Relaxed surfaces of CdZn3Se4 (P-43m)

Miller indices refer to the conventional cell with roughly a = 5.8 Å. A slab's termination, or an adsorbate's site, needn't be the most stable one. Unless it was free, the lattice is the bulk crystal's, which may come from another functional.

A (331) slab (8 Cd, 32 Se and 24 Zn atoms), relaxed in r2SCAN with the first 27 atoms held:
64
Lattice="8.177 0 0 4.0885 17.8215 0 0 0 24.0735" pbc="T T F"
Se 2.138 2.28 9.904
Se 6.039 2.28 9.904
Se 4.089 11.299 10.026
Zn 4.089 3.752 10.251
Cd 8.177 3.752 10.251
Zn 6.133 12.663 10.251
Zn 10.221 12.663 10.251
Se 2.138 7.908 11.231
Se 6.039 7.908 11.231
Se 8.177 16.97 11.169
Se 4.089 16.927 11.353
Zn 2.044 0.469 11.577
Zn 6.133 0.469 11.577
Zn 4.089 9.38 11.577
Cd 8.177 9.38 11.577
Se 4.089 4.776 12.496
Se 6.039 13.536 12.557
Se 10.315 13.536 12.557
Se 8.177 4.733 12.679
Zn 2.044 6.097 12.904
Zn 6.133 6.097 12.904
Zn 4.089 15.008 12.904
Cd 8.177 15.008 12.904
Se 4.089 10.404 13.822
Se 1.95 1.342 13.884
Se 6.227 1.342 13.884
Se 8.177 10.361 14.006
Se 8.177 0.058 7.1
Se 6.259 8.687 7.166
Se 10.095 8.687 7.166
Se 8.177 17.597 7.214
Cd 4.089 9.722 7.941
Zn 2.078 0.767 8
Zn 6.099 0.767 8
Zn 8.177 9.695 8.086
Se 8.177 5.584 8.473
Se 4.089 5.489 8.582
Se 6.217 14.337 8.562
Se 10.137 14.337 8.562
Zn 2.056 6.807 8.744
Zn 6.121 6.807 8.744
Cd 4.089 15.793 8.74
Zn 8.177 15.702 8.787
Se 8.177 11.332 9.895
Zn 8.177 2.847 14.27
Cd 4.089 2.866 14.294
Zn 6.122 11.763 14.254
Zn 10.232 11.763 14.254
Zn 8.177 8.246 14.998
Zn 6.136 17.131 15.012
Zn 10.218 17.131 15.012
Cd 4.089 8.232 15.064
Se 4.089 15.935 15.311
Se 1.933 6.89 15.364
Se 6.244 6.89 15.364
Se 8.177 16.001 15.598
Zn 8.177 13.686 16.306
Zn 2.007 4.706 16.402
Zn 6.17 4.706 16.402
Cd 4.089 13.595 16.428
Se 8.177 3.46 16.673
Se 6.273 12.345 16.661
Se 10.082 12.345 16.661
Se 4.089 3.658 16.869

A (211) slab (5 Cd, 20 Se and 15 Zn atoms), relaxed in r2SCAN with the first 12 atoms held:
40
Lattice="8.177 0 0 0 10.0148 0 0 0 26.2369" pbc="T T F"
Se 1.95 2.465 11.911
Se 6.227 2.465 11.911
Zn 2.044 0 11.965
Zn 6.133 0 11.965
Zn 0 3.338 13.146
Cd 4.089 3.338 13.146
Se 4.089 5.957 13.146
Se 0 5.804 13.254
Zn 2.044 6.677 14.326
Zn 6.133 6.677 14.326
Se 2.138 9.142 14.272
Se 6.039 9.142 14.272
Se 1.734 9.26 7.08
Se 8.117 2.66 8.297
Se 4.089 2.759 8.264
Zn 1.91 7.345 8.265
Cd 3.655 0.314 8.599
Zn 0.33 0.408 8.731
Se 5.962 5.827 9.328
Zn 2.015 3.176 9.476
Zn 6.099 3.369 9.579
Se 2.111 5.708 9.805
Zn 4.246 6.602 10.793
Cd 7.929 6.566 10.771
Se 4.098 9.109 10.848
Se 8.17 9.244 10.799
Se 0.073 2.565 15.466
Se 4.056 2.475 15.646
Zn 4.101 9.996 15.574
Cd 8.149 9.931 15.666
Zn 6.162 3.453 16.14
Se 2.033 5.702 16.593
Se 6.219 5.81 16.682
Zn 2.027 3.199 16.993
Zn 0.134 6.925 17.325
Cd 4.032 7.089 17.431
Se 4.201 9.525 17.959
Se 8.098 9.08 18.151
Zn 1.982 0.316 18.462
Se 1.722 2.513 19.165
